Relaxed structures from a DFT study of N on O's site in amorphous In-Zn oxide (In:Zn = 1:5)

They can include metastable forms and reference structures, such as a clean host or a free molecule. Learned potentials proposed many of the starting structures, and made any amorphous part.

A periodic cell (In12NO77Zn60, charge +1), relaxed in r2SCAN:
150
Lattice="12.1805 0 0 0 12.1805 0 0 0 12.1805" pbc="T T T"
O 4.842 10.492 0.288
Zn 1.093 11.97 0.349
O 9.528 1.381 0.434
O 0.851 1.746 0.798
Zn 5.054 2.668 0.779
Zn 8.97 9.152 0.868
Zn 6.593 10.829 0.917
O 8.69 7.201 1.01
Zn 7.778 1.015 1.18
In 1.297 4.163 1.205
O 1.114 6.28 1.212
Zn 3.022 6.635 1.239
Zn 10.637 6.996 1.239
O 4.275 0.936 1.316
O 11.226 3.931 1.328
O 11.028 9.003 1.386
Zn 7.769 4.391 1.518
In 11.068 1.833 1.595
O 6.819 2.633 1.62
O 3.402 3.542 1.59
O 4.088 8.208 1.583
O 6.159 5.616 1.675
Zn 0.891 9.048 1.701
O 1.792 10.808 1.695
Zn 3.651 10.139 1.782
O 7.293 9.292 1.907
Zn 2.676 1.748 2.082
Zn 7.047 7.316 2.151
O 9.459 11.438 2.601
O 6.766 12.042 2.583
Zn 4.688 4.704 2.691
Zn 4.948 0.226 3.14
Zn 10.575 4.52 3.133
O 10.851 6.452 3.078
Zn 10.749 10.047 3.083
O 3.347 5.949 3.221
O 8.625 4.121 3.329
O 1.047 4.284 3.315
Zn 0.652 6.374 3.281
O 1.609 8.198 3.342
Zn 7.001 2.495 3.525
Zn 3.641 7.853 3.518
O 10.879 1.89 3.638
In 7.812 10.455 3.626
O 3.88 10.796 3.624
Zn 1.819 11.248 3.637
O 1.871 1.088 3.667
Zn 9.56 0.491 4.071
O 5.749 3.913 4.126
O 7.433 6.928 4.069
Zn 9.424 7.156 4.188
O 9.391 9.121 4.238
O 0.097 10.415 4.15
In 0.546 2.64 4.522
Zn 7.27 5.078 4.537
Zn 2.478 5.112 4.777
O 4.783 1.106 4.898
O 7.99 1.599 4.894
O 11.139 4.123 5.114
O 4.452 8.154 5.202
In 0.969 8.64 5.318
O 6.654 10.003 5.291
Zn 4.618 10.18 5.332
O 0.908 6.414 5.361
Zn 6.416 7.978 5.358
In 9.424 3.043 5.469
O 2.572 3.127 5.562
Zn 4.599 3.353 5.552
In 2.776 0.909 5.731
O 9.915 11.773 5.699
O 1.987 11.058 5.819
In 11.973 11.475 6.042
Zn 6.304 0.974 6.095
O 0.564 1.29 6.145
O 9.914 6.954 6.123
Zn 9.709 9.07 6.141
O 8.055 4.45 6.27
O 3.797 5.241 6.415
In 11.567 5.588 6.567
O 11.654 9.344 6.615
Zn 3.688 7.214 6.765
O 5.622 2.646 7.091
O 6.989 7.559 7.142
O 2.121 8.359 7.109
O 10.189 2.297 7.317
Zn 6.913 10.241 7.289
O 4.64 10.299 7.307
Zn 2.499 3.976 7.399
O 7.145 0.023 7.506
In 8.466 6.16 7.545
Zn 2.711 10.274 7.468
In 9.221 0.317 7.56
O 3.237 0.826 7.737
Zn 12.16 2.209 7.757
Zn 7.275 3.335 7.763
O 0.621 4.185 7.782
O 8.949 9.9 7.79
Zn 4.989 4.952 8.143
O 11.115 11.735 8.126
O 10.311 5.421 8.382
Zn 10.839 9.834 8.36
Zn 4.612 1.848 8.592
O 4.435 6.808 8.564
Zn 0.954 8.352 8.661
O 6.84 5.086 8.824
O 3.712 3.644 8.931
Zn 9.936 3.478 8.994
O 1.459 10.459 9.021
In 6.274 7.582 9.133
Zn 2.369 0.315 9.288
N 8.202 2.632 9.333
O 6.622 9.7 9.284
Zn 4.84 10.514 9.256
O 0.732 1.424 9.391
O 8.616 1.188 9.53
O 8.531 7.351 9.633
O 11.425 8.564 9.618
Zn 0.588 4.781 9.683
O 1.332 6.636 9.708
Zn 8.509 9.386 9.699
Zn 12.122 11.828 9.712
Zn 10.474 6.864 9.762
O 5.063 0.322 9.91
Zn 6.98 0.254 9.959
Zn 3.222 7.133 10.017
O 3.856 9.029 10.283
O 11.279 3.604 10.38
Zn 7.161 3.73 10.549
Zn 3.49 4.179 10.796
Zn 2.239 9.955 10.817
Zn 0.527 2.361 11.028
O 2.483 11.922 11.131
O 1.636 3.968 11.278
O 6.229 7.307 11.258
O 9.412 9.921 11.315
O 5.385 3.769 11.387
Zn 8.141 6.632 11.441
Zn 11.402 9.518 11.503
O 11.619 11.543 11.526
O 3.604 6.056 11.625
O 10.991 6.359 11.583
Zn 0.721 6.935 11.564
Zn 4.31 0.042 11.744
Zn 9.557 11.878 11.687
Zn 10.311 4.456 11.83
O 8.354 4.688 11.845
O 7.473 11.966 11.807
Zn 4.934 8.614 11.937
O 1.078 8.843 11.898
Zn 5.481 5.67 12.039

A periodic cell (In12NO77Zn60, charge +1), relaxed in HSE06:
150
Lattice="12.1805 0 0 0 12.1805 0 0 0 12.1805" pbc="T T T"
O 4.842 10.488 0.296
Zn 1.09 11.963 0.345
O 9.547 1.348 0.472
O 0.854 1.741 0.789
Zn 5.063 2.671 0.794
Zn 8.969 9.143 0.874
O 8.69 7.197 1.009
Zn 6.573 10.83 0.959
Zn 7.797 0.995 1.228
In 1.304 4.174 1.204
O 1.116 6.275 1.207
Zn 3.017 6.642 1.238
Zn 10.635 7 1.244
O 4.275 0.94 1.314
O 11.237 3.938 1.314
O 11.024 9.003 1.398
Zn 7.757 4.394 1.5
In 11.091 1.859 1.578
O 6.832 2.624 1.619
O 3.399 3.55 1.589
O 4.078 8.21 1.588
O 6.15 5.619 1.669
Zn 0.881 9.056 1.705
O 1.787 10.809 1.701
Zn 3.645 10.136 1.788
O 7.3 9.287 1.918
Zn 2.676 1.755 2.075
Zn 7.059 7.308 2.159
O 9.438 11.422 2.631
O 6.761 12.025 2.616
Zn 4.686 4.718 2.701
Zn 4.94 0.226 3.15
Zn 10.578 4.499 3.135
O 10.849 6.431 3.075
Zn 10.741 10.043 3.104
O 3.327 5.943 3.224
O 8.62 4.133 3.314
O 1.031 4.266 3.304
Zn 0.648 6.362 3.277
O 1.593 8.192 3.351
Zn 7.04 2.555 3.523
Zn 3.622 7.844 3.524
O 10.902 1.899 3.605
In 7.814 10.435 3.634
O 3.88 10.791 3.63
Zn 1.82 11.252 3.643
O 1.881 1.093 3.668
Zn 9.582 0.51 4.065
O 5.75 3.93 4.133
O 7.44 6.924 4.071
Zn 9.431 7.148 4.19
O 0.101 10.403 4.157
O 9.39 9.11 4.253
In 0.551 2.626 4.509
Zn 7.283 5.08 4.546
Zn 2.468 5.106 4.787
O 4.768 1.121 4.901
O 8.019 1.632 4.881
O 11.137 4.1 5.121
O 4.459 8.142 5.198
In 0.942 8.622 5.311
O 6.663 9.983 5.289
Zn 4.633 10.162 5.331
O 0.888 6.405 5.363
Zn 6.422 7.967 5.366
In 9.432 3.045 5.503
Zn 4.598 3.328 5.542
O 2.569 3.128 5.555
In 2.77 0.916 5.735
O 9.944 11.813 5.7
O 1.971 11.094 5.819
In 11.976 11.477 6.038
Zn 6.318 0.992 6.067
O 0.555 1.297 6.132
O 9.928 6.933 6.124
Zn 9.718 9.035 6.15
O 8.073 4.454 6.276
O 3.784 5.241 6.417
In 11.565 5.565 6.561
O 11.658 9.35 6.607
Zn 3.682 7.216 6.76
O 5.628 2.646 7.086
O 7 7.52 7.139
O 2.104 8.358 7.082
O 10.188 2.301 7.335
O 4.615 10.325 7.301
Zn 6.941 10.252 7.283
O 7.184 0.019 7.432
Zn 2.505 3.966 7.398
Zn 2.692 10.267 7.442
In 8.48 6.153 7.546
In 9.228 0.332 7.554
O 3.216 0.867 7.737
Zn 12.166 2.208 7.75
Zn 7.265 3.352 7.765
O 0.624 4.186 7.777
O 8.957 9.866 7.788
Zn 4.976 4.964 8.135
O 11.1 11.742 8.13
Zn 10.841 9.843 8.344
O 10.319 5.427 8.374
Zn 4.616 1.851 8.584
O 4.439 6.822 8.558
Zn 0.952 8.352 8.652
O 6.832 5.098 8.82
O 3.716 3.652 8.936
Zn 9.929 3.481 9.004
O 1.457 10.469 9.01
In 6.286 7.56 9.12
Zn 4.858 10.504 9.241
Zn 2.353 0.312 9.275
N 8.188 2.634 9.327
O 6.621 9.666 9.255
O 0.722 1.423 9.395
O 8.567 1.215 9.506
O 8.532 7.335 9.63
O 11.426 8.573 9.605
Zn 0.59 4.785 9.675
O 1.335 6.644 9.704
Zn 8.503 9.366 9.695
Zn 12.113 11.836 9.712
Zn 10.475 6.877 9.756
O 5.073 0.322 9.915
Zn 3.231 7.137 10.013
Zn 6.976 0.294 10.062
O 3.848 9.036 10.282
O 11.28 3.613 10.378
Zn 7.16 3.756 10.539
Zn 3.493 4.181 10.802
Zn 2.23 9.957 10.805
Zn 0.533 2.376 11.022
O 2.473 11.921 11.123
O 6.223 7.306 11.243
O 1.636 3.977 11.284
O 9.404 9.901 11.316
O 5.385 3.768 11.394
Zn 8.132 6.636 11.443
Zn 11.398 9.507 11.499
O 11.618 11.528 11.523
O 3.601 6.063 11.624
O 10.993 6.374 11.578
Zn 0.722 6.943 11.561
Zn 4.289 0.025 11.747
Zn 9.572 11.844 11.735
Zn 10.322 4.477 11.825
O 8.361 4.694 11.837
Zn 4.92 8.612 11.931
O 1.075 8.847 11.899
O 7.492 11.951 11.857
Zn 5.473 5.673 12.034

A periodic cell (In12NO77Zn60, net moment 1 μB), relaxed in r2SCAN:
150
Lattice="12.1805 0 0 0 12.1805 0 0 0 12.1805" pbc="T T T"
O 4.84 10.505 0.26
Zn 1.131 11.983 0.274
O 9.437 1.396 0.385
O 0.863 1.78 0.759
Zn 4.993 2.702 0.762
Zn 9.004 9.152 0.913
Zn 6.595 10.864 0.88
Zn 7.682 1.099 1.113
O 8.708 7.201 1.067
In 1.213 4.16 1.189
O 1.078 6.281 1.211
O 4.257 0.946 1.266
O 11.158 3.9 1.3
Zn 2.97 6.666 1.278
Zn 10.681 6.976 1.256
O 11.056 8.99 1.396
In 11.039 1.774 1.48
O 6.748 2.697 1.632
O 3.338 3.574 1.577
Zn 7.709 4.454 1.551
O 4.107 8.198 1.583
O 6.098 5.669 1.713
Zn 0.924 9.052 1.684
Zn 3.651 10.134 1.737
O 1.802 10.832 1.666
O 7.294 9.332 1.902
Zn 2.65 1.753 2.035
Zn 7.026 7.355 2.169
O 9.513 11.445 2.611
O 6.794 12.071 2.552
Zn 4.649 4.695 2.736
Zn 4.968 0.247 3.094
O 10.86 6.374 3.081
Zn 10.789 10.051 3.093
Zn 10.538 4.426 3.152
O 8.569 4.136 3.345
O 0.979 4.262 3.291
O 3.311 5.943 3.273
Zn 0.674 6.313 3.277
O 1.638 8.167 3.307
O 10.917 1.899 3.523
Zn 7.05 2.527 3.528
Zn 3.694 7.844 3.526
In 7.865 10.494 3.612
O 3.917 10.797 3.563
Zn 1.884 11.259 3.609
O 1.923 1.1 3.666
Zn 9.625 0.545 4.057
O 5.756 3.9 4.145
O 7.438 6.931 4.072
Zn 9.432 7.133 4.144
O 0.177 10.384 4.127
O 9.421 9.103 4.22
In 0.541 2.629 4.483
Zn 7.256 5.095 4.593
O 4.845 0.967 4.932
O 8.01 1.599 4.91
Zn 2.53 5.123 4.922
O 11.075 4.048 5.171
O 4.541 8.241 5.174
O 0.937 6.364 5.338
In 0.984 8.58 5.263
O 6.741 10.046 5.308
Zn 4.71 10.274 5.27
Zn 6.498 8.01 5.39
O 2.604 3.164 5.594
Zn 4.637 3.478 5.648
O 9.985 11.718 5.624
In 2.843 0.944 5.706
In 9.373 3.015 5.652
O 2.07 11.134 5.805
In 12.068 11.466 5.983
O 0.494 1.333 6.101
O 9.937 6.926 6.064
Zn 9.768 9.037 6.129
Zn 6.359 0.982 6.152
O 4.036 5.31 6.304
O 8.039 4.48 6.378
In 11.618 5.57 6.547
O 11.709 9.284 6.581
Zn 3.781 7.22 6.688
O 2.181 8.313 6.999
O 5.591 2.596 7.127
O 7.075 7.499 7.143
Zn 6.88 10.286 7.312
O 4.71 10.502 7.26
Zn 2.826 10.172 7.363
In 9.299 0.054 7.543
O 9.981 2.176 7.487
O 7.216 0.052 7.605
Zn 2.357 3.311 7.607
In 8.625 6.191 7.606
Zn 11.957 2.189 7.712
O 2.905 1.246 7.79
Zn 7.187 3.435 7.838
O 0.575 4.059 7.752
O 9.075 9.926 7.8
O 11.365 11.717 8.01
Zn 4.83 4.979 8.133
Zn 11.03 9.875 8.35
O 10.597 5.691 8.418
O 4.405 6.861 8.542
Zn 1.024 8.353 8.621
Zn 4.571 1.799 8.661
O 6.732 5.149 8.89
O 1.639 10.35 8.894
O 3.695 3.644 8.995
Zn 2.002 0.154 9.127
In 6.295 7.505 9.118
O 6.627 9.611 9.206
Zn 4.893 10.535 9.283
O 0.547 1.459 9.399
N 7.622 2.499 9.475
Zn 9.571 2.506 9.546
Zn 0.179 4.826 9.529
O 1.283 6.637 9.636
O 8.556 7.349 9.647
O 9.422 0.497 9.71
O 11.511 8.691 9.696
Zn 8.515 9.424 9.68
O 5.059 0.297 9.845
Zn 10.523 7.048 9.826
Zn 11.426 0.087 9.854
Zn 7.031 0.668 9.885
Zn 3.174 7.177 9.977
O 3.882 9.04 10.27
O 11.011 3.455 10.384
Zn 7.025 3.954 10.592
Zn 3.338 4.277 10.798
Zn 2.23 9.959 10.766
Zn 0.501 2.453 10.996
O 2.458 11.927 11.032
O 1.444 4.116 11.226
O 6.225 7.303 11.266
O 9.361 9.895 11.347
O 5.248 3.865 11.426
Zn 8.141 6.703 11.484
Zn 0.759 6.91 11.524
Zn 11.426 9.602 11.541
O 3.516 6.134 11.62
O 11.002 6.344 11.588
O 11.584 11.586 11.623
Zn 9.345 11.876 11.583
Zn 4.285 0.042 11.662
O 7.304 12.092 11.733
Zn 10.243 4.485 11.837
O 8.289 4.748 11.872
Zn 4.929 8.628 11.913
O 1.118 8.83 11.895
Zn 5.378 5.739 12.097

A periodic cell (In12NO77Zn60, net moment 1 μB), relaxed in HSE06:
150
Lattice="12.1805 0 0 0 12.1805 0 0 0 12.1805" pbc="T T T"
O 4.835 10.498 0.266
Zn 1.116 11.98 0.27
O 9.451 1.374 0.421
O 0.852 1.778 0.758
Zn 4.997 2.703 0.786
Zn 9.005 9.152 0.906
Zn 6.579 10.865 0.898
Zn 7.694 1.079 1.145
O 8.712 7.205 1.054
In 1.212 4.169 1.187
O 1.079 6.278 1.208
O 4.249 0.948 1.265
O 11.163 3.909 1.286
Zn 2.965 6.667 1.274
Zn 10.68 6.987 1.258
O 11.05 8.998 1.406
In 11.047 1.805 1.48
Zn 7.699 4.448 1.544
O 6.756 2.684 1.644
O 3.333 3.583 1.581
O 4.089 8.199 1.589
O 6.094 5.671 1.712
Zn 0.91 9.063 1.686
Zn 3.64 10.134 1.741
O 1.792 10.835 1.67
O 7.301 9.327 1.9
Zn 2.643 1.761 2.025
Zn 7.05 7.346 2.172
O 9.488 11.434 2.639
O 6.784 12.052 2.57
Zn 4.648 4.712 2.75
Zn 4.958 0.241 3.101
O 10.864 6.371 3.078
Zn 10.78 10.056 3.111
Zn 10.552 4.424 3.153
O 8.576 4.146 3.336
O 0.946 4.242 3.276
O 3.288 5.936 3.285
Zn 0.679 6.305 3.275
O 1.623 8.169 3.318
O 10.927 1.901 3.512
Zn 7.066 2.567 3.539
Zn 3.671 7.835 3.531
In 7.857 10.474 3.606
O 3.91 10.79 3.57
Zn 1.879 11.266 3.613
O 1.929 1.107 3.667
Zn 9.632 0.55 4.058
O 7.453 6.93 4.073
O 0.175 10.383 4.139
O 5.761 3.923 4.159
Zn 9.448 7.138 4.151
O 9.416 9.104 4.231
In 0.543 2.617 4.472
Zn 7.282 5.096 4.597
O 4.835 0.982 4.932
O 8.029 1.625 4.91
Zn 2.521 5.126 4.947
O 11.075 4.034 5.181
O 4.551 8.218 5.168
O 0.922 6.36 5.342
In 0.966 8.57 5.261
O 6.745 10.03 5.299
Zn 4.719 10.245 5.263
Zn 6.509 8 5.393
O 2.604 3.162 5.586
O 10.005 11.742 5.634
In 2.843 0.953 5.702
In 9.384 3.014 5.669
Zn 4.637 3.48 5.651
O 2.061 11.163 5.803
In 12.071 11.473 5.985
Zn 6.364 0.996 6.138
O 0.49 1.339 6.089
O 9.955 6.924 6.066
Zn 9.779 9.041 6.132
O 4.011 5.299 6.33
O 8.071 4.484 6.386
In 11.617 5.554 6.54
O 11.718 9.292 6.577
Zn 3.786 7.221 6.695
O 2.175 8.313 6.975
O 5.594 2.598 7.128
O 7.082 7.46 7.142
Zn 2.811 10.173 7.337
Zn 6.873 10.301 7.304
O 4.7 10.492 7.253
In 9.303 0.053 7.542
O 9.983 2.175 7.49
O 7.233 0.05 7.569
Zn 2.367 3.316 7.602
In 8.647 6.196 7.595
Zn 11.967 2.188 7.704
O 0.58 4.062 7.747
O 2.902 1.246 7.781
Zn 7.184 3.444 7.828
O 9.084 9.929 7.799
O 11.363 11.727 8.007
Zn 4.822 4.978 8.153
Zn 11.035 9.886 8.339
O 10.603 5.698 8.401
O 4.421 6.867 8.545
Zn 1.026 8.356 8.61
Zn 4.567 1.791 8.655
O 6.727 5.124 8.9
O 1.646 10.351 8.883
O 3.692 3.638 9.006
Zn 1.989 0.158 9.125
In 6.31 7.487 9.11
O 6.626 9.587 9.183
Zn 4.895 10.516 9.272
O 0.541 1.465 9.403
N 7.614 2.484 9.473
Zn 9.589 2.516 9.52
Zn 0.194 4.831 9.52
O 1.291 6.648 9.636
O 8.558 7.334 9.634
O 9.395 0.511 9.704
O 11.511 8.695 9.68
Zn 8.511 9.412 9.669
Zn 11.408 0.109 9.85
O 5.061 0.286 9.845
Zn 10.528 7.053 9.815
Zn 7.028 0.652 9.922
Zn 3.187 7.174 9.979
O 3.873 9.041 10.275
O 11.015 3.471 10.377
Zn 7.028 3.955 10.601
Zn 3.346 4.267 10.816
Zn 2.225 9.963 10.757
Zn 0.499 2.466 10.996
O 2.446 11.928 11.031
O 1.451 4.116 11.239
O 6.223 7.3 11.252
O 9.354 9.89 11.337
O 5.254 3.857 11.44
Zn 8.135 6.697 11.478
Zn 0.755 6.924 11.522
Zn 11.418 9.604 11.531
O 3.521 6.135 11.623
O 11.003 6.359 11.581
O 11.577 11.582 11.607
Zn 9.35 11.877 11.584
Zn 4.27 0.027 11.664
Zn 10.252 4.502 11.827
O 7.313 12.085 11.759
O 8.294 4.746 11.871
Zn 4.915 8.62 11.913
O 1.109 8.839 11.895
Zn 5.381 5.737 12.094

A periodic cell (In12NO77Zn60, charge -1), relaxed in r2SCAN:
150
Lattice="12.1805 0 0 0 12.1805 0 0 0 12.1805" pbc="T T T"
O 4.848 10.513 0.279
Zn 1.158 11.983 0.283
O 9.436 1.374 0.38
O 0.88 1.786 0.756
Zn 4.978 2.724 0.756
Zn 9.013 9.133 0.933
Zn 6.607 10.849 0.901
Zn 7.678 1.102 1.108
O 8.706 7.186 1.068
In 1.198 4.155 1.182
O 1.062 6.276 1.21
Zn 10.68 6.946 1.25
O 4.26 0.958 1.264
O 11.144 3.893 1.282
Zn 2.949 6.678 1.273
O 11.064 8.965 1.416
In 11.05 1.762 1.45
Zn 7.692 4.474 1.518
O 6.741 2.703 1.608
O 3.323 3.58 1.59
O 4.096 8.201 1.583
O 6.076 5.685 1.707
Zn 0.923 9.046 1.685
Zn 3.651 10.135 1.741
O 1.804 10.824 1.679
O 7.306 9.324 1.924
Zn 2.655 1.759 2.043
Zn 7.026 7.35 2.171
O 9.529 11.436 2.626
O 6.806 12.073 2.556
Zn 4.638 4.706 2.732
Zn 4.978 0.253 3.087
Zn 10.514 4.392 3.147
O 10.847 6.349 3.082
Zn 10.792 10.033 3.109
O 8.545 4.157 3.301
O 0.959 4.257 3.285
O 3.295 5.947 3.273
Zn 0.658 6.298 3.278
O 1.626 8.152 3.306
O 10.936 1.896 3.49
Zn 7.074 2.558 3.503
Zn 3.686 7.845 3.522
In 7.885 10.502 3.627
O 3.923 10.802 3.559
Zn 1.897 11.261 3.622
O 1.926 1.103 3.668
Zn 9.636 0.565 4.056
O 5.752 3.905 4.128
O 7.433 6.924 4.071
Zn 9.426 7.117 4.148
O 0.187 10.376 4.131
O 9.429 9.088 4.242
In 0.532 2.63 4.483
Zn 7.263 5.086 4.597
O 4.842 0.953 4.924
O 8.022 1.621 4.881
Zn 2.524 5.134 4.93
O 11.043 4.028 5.173
O 4.542 8.257 5.157
O 0.915 6.35 5.342
In 0.968 8.565 5.259
O 6.736 10.051 5.289
Zn 4.719 10.296 5.269
Zn 6.497 8.019 5.374
O 2.606 3.182 5.594
Zn 4.64 3.499 5.64
O 9.994 11.741 5.624
In 2.849 0.959 5.712
In 9.357 2.997 5.732
O 2.081 11.146 5.802
In 12.072 11.467 5.971
Zn 6.37 0.991 6.132
O 0.516 1.339 6.097
O 9.908 6.89 6.075
Zn 9.756 8.985 6.162
O 4.048 5.339 6.282
O 8.014 4.477 6.384
In 11.592 5.551 6.551
O 11.701 9.252 6.583
Zn 3.784 7.247 6.671
O 2.174 8.32 6.981
O 5.586 2.604 7.09
O 7.122 7.621 7.134
Zn 6.908 10.259 7.304
O 4.712 10.487 7.26
Zn 2.828 10.173 7.358
O 7.236 0.022 7.526
O 10.007 2.141 7.512
In 9.317 0.035 7.573
Zn 2.361 3.317 7.614
In 8.573 6.183 7.636
Zn 11.967 2.157 7.731
O 2.932 1.259 7.797
O 0.568 4.046 7.751
O 9.105 9.919 7.812
Zn 7.161 3.434 7.894
O 11.431 11.717 7.981
Zn 4.846 5.027 8.112
O 10.593 5.691 8.43
Zn 11.058 9.893 8.352
O 4.387 6.91 8.522
Zn 1.02 8.348 8.606
Zn 4.615 1.826 8.653
O 6.729 5.297 8.832
O 1.652 10.344 8.896
O 3.714 3.683 8.974
Zn 2.038 0.151 9.129
In 6.288 7.532 9.107
O 6.641 9.632 9.221
Zn 4.917 10.566 9.274
O 0.585 1.444 9.407
N 7.607 2.516 9.502
Zn 0.123 4.811 9.519
Zn 9.515 2.432 9.612
O 1.279 6.637 9.618
O 9.505 0.357 9.716
O 8.569 7.376 9.656
O 11.523 8.7 9.7
Zn 8.53 9.445 9.692
O 5.07 0.315 9.85
Zn 10.522 7.065 9.824
Zn 11.466 0.06 9.86
Zn 7.048 0.737 9.958
Zn 3.164 7.209 9.961
O 3.894 9.065 10.268
O 11.006 3.411 10.392
Zn 6.965 3.933 10.572
Zn 3.32 4.312 10.775
Zn 2.231 9.955 10.768
Zn 0.504 2.454 10.989
O 2.479 11.919 11.038
O 1.436 4.128 11.22
O 6.223 7.331 11.269
O 5.197 3.915 11.442
O 9.375 9.867 11.376
Zn 8.132 6.705 11.472
Zn 0.762 6.893 11.508
O 3.49 6.175 11.61
O 11.002 6.327 11.578
Zn 11.435 9.596 11.554
Zn 9.351 11.85 11.578
Zn 4.306 0.046 11.663
O 11.622 11.569 11.651
Zn 10.211 4.465 11.811
O 8.264 4.759 11.849
O 7.305 12.071 11.754
Zn 4.927 8.645 11.909
O 1.129 8.815 11.899
Zn 5.359 5.776 12.089

A periodic cell (In12NO77Zn60, charge -1), relaxed in HSE06:
150
Lattice="12.1805 0 0 0 12.1805 0 0 0 12.1805" pbc="T T T"
O 4.844 10.507 0.287
Zn 1.144 11.981 0.282
O 9.454 1.346 0.417
O 0.87 1.786 0.755
Zn 4.982 2.729 0.776
Zn 9.018 9.133 0.931
Zn 6.591 10.851 0.922
Zn 7.695 1.081 1.143
O 8.713 7.189 1.056
In 1.195 4.164 1.179
O 1.061 6.272 1.206
O 4.253 0.964 1.265
O 11.146 3.904 1.268
Zn 2.942 6.68 1.267
Zn 10.683 6.954 1.251
O 11.058 8.971 1.428
In 11.058 1.797 1.451
Zn 7.68 4.471 1.508
O 6.75 2.691 1.614
O 3.318 3.592 1.592
O 4.076 8.202 1.588
O 6.07 5.69 1.704
Zn 0.909 9.055 1.687
Zn 3.641 10.135 1.747
O 1.795 10.826 1.685
O 7.313 9.319 1.922
Zn 2.648 1.772 2.037
Zn 7.051 7.339 2.174
O 6.797 12.054 2.576
Zn 4.636 4.725 2.745
O 9.505 11.42 2.655
Zn 4.969 0.251 3.094
Zn 10.525 4.393 3.149
O 10.852 6.346 3.081
Zn 10.784 10.035 3.133
O 0.925 4.235 3.269
O 8.55 4.173 3.287
O 3.269 5.939 3.285
Zn 0.664 6.286 3.277
O 1.61 8.151 3.317
O 10.945 1.896 3.479
Zn 7.091 2.601 3.509
Zn 3.664 7.835 3.525
In 7.877 10.478 3.622
O 3.918 10.799 3.566
Zn 1.893 11.27 3.626
O 1.93 1.112 3.669
Zn 9.642 0.568 4.055
O 5.757 3.929 4.138
O 7.446 6.92 4.072
O 0.189 10.372 4.146
Zn 9.44 7.117 4.155
O 9.424 9.084 4.256
In 0.531 2.618 4.473
Zn 7.288 5.085 4.606
O 4.829 0.981 4.919
O 8.044 1.649 4.873
Zn 2.517 5.138 4.958
O 4.551 8.235 5.149
O 11.04 4.012 5.184
O 0.899 6.343 5.349
In 0.95 8.552 5.256
O 6.738 10.032 5.277
Zn 4.725 10.266 5.262
Zn 6.507 8.008 5.376
O 2.606 3.183 5.59
Zn 4.641 3.5 5.641
O 10.021 11.767 5.633
In 2.848 0.972 5.708
In 9.367 2.99 5.756
O 2.075 11.176 5.8
In 12.079 11.474 5.974
Zn 6.376 1.012 6.108
O 0.516 1.346 6.087
O 9.915 6.878 6.081
Zn 9.763 8.973 6.17
O 4.032 5.334 6.299
O 8.039 4.47 6.396
In 11.585 5.535 6.544
O 11.708 9.247 6.58
Zn 3.79 7.251 6.677
O 2.17 8.321 6.956
O 5.59 2.609 7.09
O 7.131 7.588 7.133
Zn 2.815 10.175 7.332
Zn 6.9 10.277 7.292
O 4.704 10.481 7.253
O 7.261 0.02 7.465
O 10.009 2.133 7.518
In 9.324 0.03 7.572
Zn 2.367 3.321 7.612
In 8.582 6.175 7.635
Zn 11.973 2.155 7.726
O 0.569 4.048 7.745
O 2.933 1.261 7.789
O 9.113 9.921 7.81
Zn 7.157 3.431 7.904
O 11.439 11.719 7.976
Zn 4.84 5.031 8.123
Zn 11.058 9.899 8.338
O 10.597 5.696 8.417
O 4.403 6.918 8.523
Zn 4.614 1.822 8.646
Zn 1.021 8.352 8.592
O 6.733 5.292 8.829
O 1.662 10.346 8.885
O 3.713 3.684 8.981
Zn 2.033 0.156 9.127
In 6.303 7.521 9.097
O 6.64 9.614 9.197
Zn 4.921 10.555 9.265
O 0.584 1.449 9.41
N 7.602 2.511 9.512
Zn 0.118 4.813 9.507
Zn 9.512 2.421 9.601
O 1.287 6.65 9.614
O 8.571 7.366 9.646
O 9.508 0.351 9.71
O 11.524 8.706 9.685
Zn 8.524 9.437 9.682
Zn 10.524 7.073 9.813
Zn 11.465 0.069 9.852
O 5.069 0.309 9.856
Zn 7.032 0.76 10.027
Zn 3.176 7.209 9.961
O 3.886 9.069 10.272
O 11.002 3.415 10.385
Zn 6.968 3.936 10.574
Zn 3.324 4.306 10.788
Zn 2.224 9.958 10.759
Zn 0.5 2.467 10.987
O 2.467 11.919 11.039
O 1.44 4.129 11.232
O 6.218 7.331 11.254
O 9.37 9.859 11.368
O 5.2 3.911 11.451
Zn 8.125 6.706 11.467
Zn 0.759 6.903 11.502
Zn 11.43 9.594 11.544
O 3.494 6.177 11.61
O 11.004 6.338 11.568
O 11.622 11.56 11.634
Zn 9.361 11.847 11.576
Zn 4.287 0.031 11.669
Zn 10.216 4.48 11.797
O 8.266 4.764 11.846
O 7.318 12.064 11.782
Zn 4.912 8.639 11.909
O 1.122 8.819 11.899
Zn 5.36 5.776 12.084
